Relaxed structures: Fm-3m LiCl(100) on P63/mmc MoTe2(0001)

5 cells of LiCl(100) on 6 of MoTe2(0001), with [011] along [11-20]; the film is strained by +2.5% and −1.3% in the plane and −0.2% along its normal. The learned potential PET-MAD placed the film on the substrate, for up to three pairs of terminations. DFT then relaxed up to 6 Å on each side of the interface, with the rest of the substrate held and the rest of the film rigid, and the same atoms of each slab alone.

The strained slab of Fm-3m LiCl(100) alone (40 Cl and 40 Li atoms), relaxed in r2SCAN+rVV10:
80
Lattice="3.5458 0 0 0 18.4246 0 0 0 32" pbc="T T F"
Cl 1.748 1.563 7.097
Cl 1.749 5.25 7.091
Cl 1.755 8.933 7.094
Cl 1.746 12.62 7.094
Cl 1.76 16.307 7.097
Li 3.511 3.417 7.275
Li 3.527 7.106 7.274
Li 3.516 10.791 7.276
Li 3.523 14.473 7.28
Li 0.019 18.16 7.276
Li 1.751 1.574 9.618
Li 1.749 5.257 9.606
Li 1.747 8.941 9.614
Li 1.754 12.628 9.616
Li 1.751 16.317 9.617
Cl 3.525 3.408 9.687
Cl 3.523 7.093 9.688
Cl 3.525 10.778 9.689
Cl 3.526 14.462 9.691
Cl 3.524 18.148 9.691
Cl 1.751 1.567 12.198
Li 3.524 3.41 12.198
Cl 1.751 5.252 12.198
Li 3.524 7.095 12.198
Cl 1.751 8.937 12.198
Li 3.524 10.78 12.198
Cl 1.751 12.622 12.198
Li 3.524 14.465 12.198
Cl 1.751 16.307 12.198
Li 3.524 18.15 12.198
Li 1.751 1.567 14.734
Cl 3.524 3.41 14.734
Li 1.751 5.252 14.734
Cl 3.524 7.095 14.734
Li 1.751 8.937 14.734
Cl 3.524 10.78 14.734
Li 1.751 12.622 14.734
Cl 3.524 14.465 14.734
Li 1.751 16.307 14.734
Cl 3.524 18.15 14.734
Cl 1.751 1.567 17.27
Li 3.524 3.41 17.27
Cl 1.751 5.252 17.27
Li 3.524 7.095 17.27
Cl 1.751 8.937 17.27
Li 3.524 10.78 17.27
Cl 1.751 12.622 17.27
Li 3.524 14.465 17.27
Cl 1.751 16.307 17.27
Li 3.524 18.15 17.27
Li 1.751 1.567 19.805
Cl 3.524 3.41 19.805
Li 1.751 5.252 19.805
Cl 3.524 7.095 19.805
Li 1.751 8.937 19.805
Cl 3.524 10.78 19.805
Li 1.751 12.622 19.805
Cl 3.524 14.465 19.805
Li 1.751 16.307 19.805
Cl 3.524 18.15 19.805
Cl 1.751 1.564 22.313
Cl 1.751 5.249 22.313
Cl 1.751 8.934 22.313
Cl 1.751 12.619 22.313
Cl 1.751 16.304 22.313
Li 3.533 3.416 22.379
Li 3.533 7.101 22.379
Li 3.533 10.786 22.379
Li 3.533 14.471 22.379
Li 3.533 18.156 22.379
Li 1.753 1.571 24.735
Li 1.753 5.256 24.735
Li 1.753 8.941 24.735
Li 1.753 12.626 24.735
Li 1.754 16.311 24.735
Cl 3.526 3.407 24.909
Cl 3.526 7.092 24.909
Cl 3.526 10.777 24.909
Cl 3.526 14.462 24.909
Cl 3.526 18.147 24.909
